Relaxed surfaces of Co2FeGa (Fm-3m)

Miller indices refer to the conventional cell with roughly a = 5.7 Å. A slab's termination, or an adsorbate's site, needn't be the most stable one. Unless it was free, the lattice is the bulk crystal's, which may come from another functional.

A (110) slab (10 Co, 5 Fe and 5 Ga atoms, net moment 26 μB), relaxed in RPBE:
20
Lattice="4.0811 0 0 0 5.7715 0 0 0 22.3021" pbc="T T F"
Ga 0 0 6.901
Co 2.041 1.42 7.147
Fe 0 2.886 7.13
Co 2.041 4.351 7.147
Fe 2.041 0 9.107
Co 0 1.432 9.089
Ga 2.041 2.886 9.133
Co 0 4.34 9.089
Ga 0 0 11.151
Co 2.041 1.441 11.151
Fe 0 2.886 11.151
Co 2.041 4.33 11.151
Fe 2.041 0 13.195
Co 0 1.432 13.213
Ga 2.041 2.886 13.169
Co 0 4.34 13.213
Co 2.041 1.42 15.155
Fe 0 2.886 15.172
Co 2.041 4.351 15.155
Ga 0 0 15.401

A (110) slab with H added as an adsorbate (20 Co, 10 Fe, 10 Ga and 1 H atoms, net moment 51.3 μB), relaxed in RPBE with the first 24 atoms held:
41
Lattice="4.0811 5.7715 0 -4.0811 5.7715 0 0 0 22.3021" pbc="T T F"
Ga 0 0 5.651
Ga 0 5.772 5.651
Fe 0 2.886 5.88
Co -2.041 4.351 5.897
Co 2.041 4.351 5.897
Co -2.041 7.192 5.897
Co 2.041 7.192 5.897
Fe 0 8.657 5.88
Co 0 1.432 7.839
Co 0 4.34 7.839
Co 0 7.203 7.839
Co 0 10.111 7.839
Ga -2.041 2.886 7.883
Ga 2.041 2.886 7.883
Fe -2.041 5.772 7.857
Fe 2.041 5.772 7.857
Ga 0 0 9.901
Fe 0 2.886 9.901
Co -2.041 4.33 9.901
Co 2.041 4.33 9.901
Ga 0 5.772 9.901
Co -2.041 7.213 9.901
Co 2.041 7.213 9.901
Fe 0 8.657 9.901
Ga -2.036 2.886 11.919
Fe -2.039 5.781 11.947
Fe 2.042 5.762 11.947
Ga -2.038 8.657 11.906
Co -0.002 1.434 11.959
Co -0.002 4.338 11.959
Co 0.003 7.205 11.96
Co 0.003 10.11 11.96
Co 2.044 4.331 13.911
Co -2.037 4.363 13.894
Co -2.037 7.212 13.911
Co 2.044 7.18 13.894
Fe 0.038 8.657 13.934
Fe -0.013 2.886 13.951
Ga -4.078 5.773 14.153
Ga 0.003 5.77 14.153
H 1.691 2.886 14.824

A (110) slab with H added as an adsorbate (20 Co, 10 Fe, 10 Ga and 1 H atoms, net moment 51.3 μB), relaxed in RPBE with the first 24 atoms held:
41
Lattice="4.0811 5.7715 0 -4.0811 5.7715 0 0 0 22.3021" pbc="T T F"
Ga 0 0 5.651
Ga 0 5.772 5.651
Fe 0 2.886 5.88
Co -2.041 4.351 5.897
Co 2.041 4.351 5.897
Co -2.041 7.192 5.897
Co 2.041 7.192 5.897
Fe 0 8.657 5.88
Co 0 1.432 7.839
Co 0 4.34 7.839
Co 0 7.203 7.839
Co 0 10.111 7.839
Ga -2.041 2.886 7.883
Ga 2.041 2.886 7.883
Fe -2.041 5.772 7.857
Fe 2.041 5.772 7.857
Ga 0 0 9.901
Fe 0 2.886 9.901
Co -2.041 4.33 9.901
Co 2.041 4.33 9.901
Ga 0 5.772 9.901
Co -2.041 7.213 9.901
Co 2.041 7.213 9.901
Fe 0 8.657 9.901
Ga -2.041 2.886 11.92
Ga 2.041 2.886 11.905
Fe -2.041 5.775 11.941
Fe 2.041 5.767 11.941
Co -0.001 1.435 11.961
Co -0.001 4.337 11.961
Co 0.001 7.206 11.961
Co 0.001 10.108 11.961
Co 2.041 4.349 13.901
Co -2.041 4.36 13.893
Co -2.041 7.195 13.901
Co 2.041 7.183 13.893
Fe -0.011 2.886 13.951
Fe 0.011 8.657 13.951
Ga 0 0 14.157
Ga 0 5.772 14.157
H 2.041 2.885 14.817

A (110) slab with Cl added as an adsorbate (1 Cl, 20 Co, 10 Fe and 10 Ga atoms, net moment 51.9 μB), relaxed in RPBE with the first 24 atoms held:
41
Lattice="4.0811 5.7715 0 -4.0811 5.7715 0 0 0 22.3021" pbc="T T F"
Ga 0 0 5.651
Ga 0 5.772 5.651
Fe 0 2.886 5.88
Co -2.041 4.351 5.897
Co 2.041 4.351 5.897
Co -2.041 7.192 5.897
Co 2.041 7.192 5.897
Fe 0 8.657 5.88
Co 0 1.432 7.839
Co 0 4.34 7.839
Co 0 7.203 7.839
Co 0 10.111 7.839
Ga -2.041 2.886 7.883
Ga 2.041 2.886 7.883
Fe -2.041 5.772 7.857
Fe 2.041 5.772 7.857
Ga 0 0 9.901
Fe 0 2.886 9.901
Co -2.041 4.33 9.901
Co 2.041 4.33 9.901
Ga 0 5.772 9.901
Co -2.041 7.213 9.901
Co 2.041 7.213 9.901
Fe 0 8.657 9.901
Ga -2.041 2.886 11.905
Ga 2.041 2.886 11.921
Fe -2.041 5.78 11.939
Fe 2.041 5.763 11.939
Co 0.003 1.441 11.966
Co 0.003 4.331 11.966
Co -0.003 7.212 11.966
Co -0.003 10.102 11.966
Co -2.041 4.35 13.888
Co 2.041 4.352 13.919
Co -2.041 7.191 13.919
Co 2.041 7.193 13.888
Fe -0.045 2.886 13.963
Fe 0.045 8.657 13.963
Ga 0 0 14.109
Ga 0 5.772 14.109
Cl 2.041 2.887 15.731

A (110) slab (20 Co, 10 Fe and 10 Ga atoms, net moment 51.7 μB), relaxed in RPBE with the first 24 atoms held:
40
Lattice="4.0811 5.7715 0 -4.0811 5.7715 0 0 0 22.3021" pbc="T T F"
Ga 0 0 5.651
Ga 0 5.772 5.651
Fe 0 2.886 5.88
Co -2.041 4.351 5.897
Co 2.041 4.351 5.897
Co -2.041 7.192 5.897
Co 2.041 7.192 5.897
Fe 0 8.657 5.88
Co 0 1.432 7.839
Co 0 4.34 7.839
Co 0 7.203 7.839
Co 0 10.111 7.839
Ga -2.041 2.886 7.883
Ga 2.041 2.886 7.883
Fe -2.041 5.772 7.857
Fe 2.041 5.772 7.857
Ga 0 0 9.901
Fe 0 2.886 9.901
Co -2.041 4.33 9.901
Co 2.041 4.33 9.901
Ga 0 5.772 9.901
Co -2.041 7.213 9.901
Co 2.041 7.213 9.901
Fe 0 8.657 9.901
Ga -2.04 2.886 11.916
Ga 2.041 2.886 11.918
Fe -2.04 5.772 11.945
Fe 2.041 5.771 11.945
Co 0.001 1.432 11.962
Co 0.001 4.34 11.962
Co 0 7.203 11.962
Co 0 10.111 11.962
Fe 0.003 2.886 13.922
Co -2.04 4.352 13.901
Co 2.042 4.352 13.902
Co -2.039 7.191 13.902
Co 2.041 7.191 13.901
Fe 0 8.657 13.923
Ga -4.08 5.772 14.154
Ga 0.001 5.771 14.154
